Relaxed structures from a DFT study of C on O's site next to N on O's site in HfO2 (P21/c); at a 3-fold site of O

They can include metastable forms, forms that only their symmetry keeps from distorting, and reference structures, such as a clean host or a free molecule. Many lattices were held, and may come from another functional. Learned potentials proposed many of the starting structures, and made any amorphous part.

A supercell with the defect (1 C, 32 Hf, 1 N and 62 O atoms, charge +1), relaxed in r2SCAN:
96
Lattice="1.7293 0 -10.4475 9.3624 0 5.2101 -5.1136 -10.3633 0.0068" pbc="T T T"
Hf 0.364 -2.416 -9.372
Hf -2.693 -10.208 -8.891
O -0.804 -6.177 -8.621
O 1.081 -8.975 -7.879
O 1.04 -3.859 -7.947
O 1.585 -6.489 -7.734
O 1.536 -1.365 -7.709
O -1.778 -9.535 -7.042
O 3.361 -4.325 -7.016
Hf 5.094 -5.377 -6.769
Hf -0.017 -5.42 -6.749
Hf 5.089 -0.134 -6.652
Hf 2.217 -7.968 -6.297
Hf 2.188 -2.82 -6.297
Hf 7.256 -2.808 -6.335
O 3.927 -1.718 -6.093
O -1.199 -6.915 -6.012
O 3.949 -6.908 -6.05
O 0.627 -9.102 -5.297
O 5.814 -9.082 -5.306
O 0.623 -3.944 -5.326
O 5.717 -3.937 -5.341
O 6.264 -6.468 -5.118
O 1.116 -6.447 -5.108
O 1.111 -1.265 -5.107
O 6.222 -1.247 -5.112
O -2.175 -8.647 -4.426
O 2.945 -8.631 -4.408
O 8.027 -3.488 -4.446
O 2.923 -3.435 -4.399
Hf -0.469 -7.545 -4.115
Hf 4.648 -7.524 -4.131
Hf -0.466 -2.385 -4.136
Hf 4.653 -2.37 -4.134
Hf -3.347 -10.154 -3.696
Hf 1.769 -10.151 -3.677
Hf 1.744 -4.962 -3.69
Hf 6.873 -4.994 -3.701
O -1.668 -6.072 -3.382
O 3.482 -6.02 -3.432
O 8.617 -0.861 -3.433
O 3.503 -0.841 -3.441
O 0.201 -9.023 -2.715
O 5.252 -9.002 -2.7
O 0.164 -3.852 -2.712
O 5.307 -3.85 -2.732
O 0.666 -6.508 -2.498
O 5.786 -6.513 -2.507
O 0.668 -1.335 -2.502
O 5.796 -1.334 -2.517
O -2.595 -9.461 -1.84
O 2.5 -9.521 -1.785
O 2.467 -4.342 -1.773
O 7.635 -4.337 -1.838
Hf -0.919 -5.406 -1.519
Hf 4.222 -5.38 -1.523
Hf 4.237 -0.193 -1.503
Hf 9.322 -0.231 -1.504
Hf 1.355 -7.98 -1.104
Hf 6.434 -7.985 -1.082
Hf 1.301 -2.809 -1.098
Hf 6.445 -2.815 -1.115
O 3.067 -1.774 -0.91
O 3.079 -6.921 -0.827
O 8.182 -1.758 -0.831
O -2.1 -6.936 -0.735
O -0.16 -9.065 -0.127
O 4.87 -9.111 -0.101
O -0.255 -3.935 -0.11
O 4.843 -3.889 -0.114
O 0.263 -6.419 0.107
O 5.368 -6.419 0.099
O 0.175 -1.271 0.096
O 5.473 -1.282 0.06
N -2.652 -9.299 0.814
O 2.07 -8.623 0.834
O 7.195 -3.49 0.778
O 2.024 -3.325 0.854
Hf 3.797 -2.27 1.003
C 2.924 -0.12 1.028
Hf 3.786 -7.556 1.072
Hf -1.213 -7.533 1.083
Hf 0.856 -10.144 1.511
Hf 0.917 -4.923 1.522
Hf 5.99 -4.939 1.51
O 2.651 -5.99 1.763
O 7.697 -0.885 1.798
O 4.427 -9.032 2.503
O 4.441 -3.807 2.479
O 4.929 -6.534 2.711
O 4.76 -1.284 2.704
O 1.631 -9.507 3.43
O 6.724 -4.323 3.419
Hf 8.443 -0.232 3.67
Hf 5.551 -7.98 4.061
O 7.249 -1.736 4.384

A supercell with the defect (1 C, 32 Hf, 1 N and 62 O atoms, charge +1), relaxed in HSE06:
96
Lattice="1.7293 0 -10.4475 9.3624 0 5.2101 -5.1136 -10.3633 0.0068" pbc="T T T"
Hf -2.687 -10.209 -8.893
O -0.81 -6.187 -8.606
O 1.05 -3.857 -7.955
O 1.092 -8.976 -7.883
O 1.572 -6.486 -7.725
O 1.531 -1.36 -7.703
O -1.769 -9.525 -7.051
O 3.368 -4.309 -7.032
Hf 5.086 -5.377 -6.769
Hf -0.023 -5.419 -6.749
Hf 5.085 -0.133 -6.647
Hf 2.221 -7.97 -6.296
Hf 2.191 -2.818 -6.297
Hf 7.259 -2.812 -6.336
O 3.919 -1.705 -6.079
O -1.21 -6.897 -5.994
O 3.937 -6.892 -6.032
O 0.637 -9.102 -5.302
O 5.831 -9.081 -5.311
O 0.633 -3.943 -5.333
O 5.727 -3.935 -5.35
O 6.252 -6.469 -5.112
O 1.105 -6.449 -5.1
O 1.099 -1.266 -5.099
O 6.21 -1.247 -5.105
O 8.037 -3.506 -4.467
O -2.165 -8.662 -4.441
O 2.958 -8.649 -4.426
O 2.931 -3.448 -4.414
Hf 9.72 -2.416 -4.164
Hf -0.474 -7.545 -4.113
Hf 4.645 -7.524 -4.131
Hf -0.472 -2.385 -4.136
Hf 4.648 -2.369 -4.134
Hf -3.344 -10.153 -3.696
Hf 1.773 -10.151 -3.676
Hf 1.748 -4.962 -3.691
Hf 6.878 -4.994 -3.702
O -1.679 -6.089 -3.363
O 3.472 -6.037 -3.416
O 3.493 -0.853 -3.428
O 8.605 -0.88 -3.414
O 0.211 -9.025 -2.72
O 5.262 -9.004 -2.708
O 0.174 -3.855 -2.72
O 5.318 -3.851 -2.741
O 0.654 -6.507 -2.49
O 5.777 -6.512 -2.501
O 0.656 -1.335 -2.495
O 5.785 -1.331 -2.512
O -2.59 -9.449 -1.851
O 7.646 -4.32 -1.858
O 2.512 -9.504 -1.803
O 2.475 -4.331 -1.789
Hf -0.923 -5.408 -1.518
Hf 4.219 -5.382 -1.524
Hf 4.23 -0.194 -1.503
Hf 9.319 -0.231 -1.504
Hf 1.357 -7.983 -1.102
Hf 6.439 -7.987 -1.082
Hf 1.306 -2.812 -1.099
Hf 6.448 -2.814 -1.116
O 3.062 -1.768 -0.902
O 3.065 -6.905 -0.81
O 8.172 -1.74 -0.813
O -2.11 -6.929 -0.719
O -0.154 -9.067 -0.13
O 4.88 -9.109 -0.108
O -0.245 -3.935 -0.117
O 4.855 -3.889 -0.124
O 0.25 -6.421 0.117
O 5.355 -6.421 0.106
O 0.162 -1.273 0.103
O 5.468 -1.288 0.063
N -2.648 -9.309 0.818
O 2.08 -8.642 0.814
O 7.206 -3.508 0.759
O 2.034 -3.34 0.839
Hf 3.797 -2.268 0.997
C 2.93 -0.125 1.025
Hf 3.779 -7.555 1.071
Hf -1.218 -7.533 1.088
Hf 0.856 -10.144 1.51
Hf 0.918 -4.921 1.523
Hf 5.995 -4.938 1.508
O 2.637 -6.007 1.781
O 7.684 -0.903 1.816
O 4.437 -9.032 2.495
O 4.453 -3.81 2.471
O 4.916 -6.533 2.718
O 4.745 -1.284 2.707
O 1.643 -9.49 3.411
O 6.735 -4.308 3.401
Hf 8.437 -0.235 3.669
Hf 5.551 -7.977 4.055
O 7.235 -1.719 4.402

A supercell with the defect (1 C, 32 Hf, 1 N and 62 O atoms, charge +1), relaxed in PBEsol:
96
Lattice="1.7293 0 -10.4475 9.3624 0 5.2101 -5.1136 -10.3633 0.0068" pbc="T T T"
Hf 0.367 -2.412 -9.371
Hf -2.694 -10.206 -8.892
O -0.806 -6.175 -8.62
O 1.074 -8.977 -7.88
O 1.043 -3.857 -7.944
O 1.585 -6.491 -7.734
O 1.539 -1.365 -7.712
O -1.773 -9.534 -7.053
O 3.366 -4.323 -7.018
Hf 5.098 -5.383 -6.766
Hf -0.015 -5.425 -6.749
Hf 5.091 -0.141 -6.655
Hf 2.214 -7.974 -6.297
Hf 2.187 -2.826 -6.297
Hf 7.255 -2.814 -6.334
O 3.922 -1.713 -6.085
O -1.201 -6.915 -6.011
O 3.944 -6.906 -6.046
O 0.629 -9.104 -5.296
O 5.815 -9.083 -5.304
O 0.623 -3.945 -5.324
O 5.719 -3.937 -5.338
O 6.261 -6.467 -5.12
O 1.114 -6.447 -5.108
O 1.11 -1.265 -5.108
O 6.222 -1.247 -5.112
O -2.17 -8.653 -4.431
O 2.947 -8.633 -4.41
O 8.03 -3.489 -4.448
O 2.927 -3.438 -4.403
Hf -0.468 -7.541 -4.115
Hf 4.648 -7.518 -4.131
Hf -0.466 -2.379 -4.135
Hf 4.654 -2.364 -4.133
Hf -3.351 -10.149 -3.695
Hf 1.766 -10.146 -3.678
Hf 1.741 -4.956 -3.69
Hf 6.871 -4.988 -3.702
O -1.672 -6.074 -3.38
O 3.479 -6.021 -3.428
O 8.616 -0.861 -3.431
O 3.496 -0.847 -3.431
O 0.202 -9.022 -2.714
O 5.255 -9.003 -2.703
O 0.164 -3.851 -2.71
O 5.308 -3.849 -2.731
O 0.665 -6.508 -2.499
O 5.785 -6.515 -2.509
O 0.665 -1.336 -2.503
O 5.794 -1.334 -2.518
O -2.593 -9.458 -1.84
O 2.504 -9.519 -1.788
O 2.473 -4.334 -1.778
O 7.638 -4.337 -1.839
Hf -0.918 -5.41 -1.518
Hf 4.225 -5.384 -1.522
Hf 4.24 -0.197 -1.499
Hf 9.324 -0.236 -1.504
Hf 1.353 -7.985 -1.104
Hf 6.433 -7.991 -1.085
Hf 1.297 -2.814 -1.097
Hf 6.442 -2.821 -1.115
O 3.053 -1.759 -0.895
O 3.074 -6.917 -0.823
O 8.18 -1.758 -0.83
O -2.104 -6.932 -0.732
O -0.165 -9.062 -0.126
O 4.871 -9.111 -0.102
O -0.256 -3.935 -0.108
O 4.842 -3.888 -0.113
O 0.263 -6.416 0.106
O 5.367 -6.419 0.097
O 0.177 -1.27 0.096
O 5.477 -1.285 0.056
N -2.645 -9.3 0.803
O 2.069 -8.625 0.829
O 7.198 -3.492 0.776
O 2.028 -3.332 0.85
Hf 3.797 -2.261 1.007
C 2.945 -0.117 1.027
Hf 3.785 -7.552 1.072
Hf -1.211 -7.526 1.083
Hf 0.844 -10.142 1.508
Hf 0.916 -4.918 1.523
Hf 5.986 -4.934 1.509
O 2.647 -5.994 1.769
O 7.691 -0.887 1.799
O 4.427 -9.032 2.503
O 4.44 -3.806 2.481
O 4.929 -6.537 2.71
O 4.764 -1.287 2.706
O 1.631 -9.505 3.424
O 6.726 -4.321 3.416
Hf 8.441 -0.236 3.668
Hf 5.55 -7.985 4.063
O 7.248 -1.735 4.389

A supercell with the defect (1 C, 32 Hf, 1 N and 62 O atoms, charge +1), relaxed in RPBE:
96
Lattice="1.7293 0 -10.4475 9.3624 0 5.2101 -5.1136 -10.3633 0.0068" pbc="T T T"
Hf 0.37 -2.416 -9.371
Hf -2.691 -10.211 -8.886
O -0.796 -6.164 -8.645
O 1.061 -8.972 -7.874
O 1.025 -3.861 -7.939
O 1.604 -6.493 -7.745
O 1.55 -1.377 -7.717
O -1.792 -9.556 -7.023
O 3.342 -4.363 -6.983
Hf 5.103 -5.379 -6.769
Hf -0.012 -5.422 -6.75
Hf 5.088 -0.138 -6.661
Hf 2.214 -7.968 -6.297
Hf 2.187 -2.825 -6.296
Hf 7.254 -2.805 -6.334
O 3.975 -6.946 -6.086
O 3.947 -1.749 -6.127
O -1.177 -6.948 -6.043
O 0.615 -9.107 -5.289
O 5.801 -9.084 -5.296
O 0.609 -3.948 -5.316
O 5.705 -3.944 -5.329
O 6.282 -6.468 -5.124
O 1.131 -6.441 -5.117
O 1.127 -1.262 -5.118
O 6.238 -1.245 -5.121
O -2.195 -8.617 -4.399
O 2.922 -8.594 -4.373
O 8.007 -3.456 -4.411
O 2.903 -3.403 -4.367
Hf -0.466 -7.544 -4.117
Hf 4.651 -7.523 -4.132
Hf -0.461 -2.381 -4.137
Hf 4.658 -2.369 -4.136
Hf -3.349 -10.154 -3.697
Hf 1.766 -10.15 -3.679
Hf 1.741 -4.96 -3.688
Hf 6.869 -4.993 -3.699
O 3.505 -5.982 -3.465
O 3.525 -0.812 -3.472
O 8.644 -0.823 -3.47
O -1.649 -6.04 -3.413
O 0.189 -9.018 -2.709
O 5.242 -8.999 -2.693
O 0.15 -3.844 -2.702
O 5.293 -3.846 -2.721
O 0.681 -6.51 -2.508
O 5.798 -6.518 -2.515
O 0.685 -1.336 -2.51
O 5.812 -1.339 -2.526
O 2.478 -9.556 -1.752
O -2.605 -9.483 -1.821
O 7.614 -4.369 -1.804
O 2.446 -4.371 -1.734
Hf -0.916 -5.403 -1.522
Hf 4.226 -5.376 -1.521
Hf 4.245 -0.193 -1.502
Hf 9.326 -0.232 -1.505
Hf 1.357 -7.977 -1.106
Hf 6.43 -7.983 -1.082
Hf 1.296 -2.804 -1.095
Hf 6.442 -2.817 -1.112
O 3.107 -6.957 -0.862
O 3.079 -1.791 -0.93
O 8.205 -1.792 -0.866
O -2.083 -6.952 -0.76
O -0.167 -9.064 -0.125
O 4.856 -9.115 -0.093
O -0.267 -3.937 -0.1
O 4.825 -3.888 -0.101
O 0.282 -6.411 0.095
O 5.385 -6.411 0.089
O 0.192 -1.265 0.086
O 5.486 -1.275 0.054
N -2.654 -9.286 0.818
O 7.177 -3.458 0.811
O 2.046 -8.583 0.871
O 1.997 -3.282 0.895
Hf 3.787 -2.26 1.011
C 2.93 -0.115 1.028
Hf 3.79 -7.556 1.073
Hf -1.206 -7.53 1.077
Hf 0.85 -10.143 1.51
Hf 0.919 -4.922 1.522
Hf 5.982 -4.935 1.512
O 2.681 -5.949 1.724
O 7.72 -0.848 1.765
O 4.412 -9.029 2.512
O 4.422 -3.797 2.489
O 4.946 -6.538 2.702
O 4.779 -1.283 2.696
O 1.604 -9.544 3.467
O 6.7 -4.353 3.452
Hf 8.446 -0.228 3.671
Hf 5.553 -7.985 4.067
O 7.274 -1.77 4.35
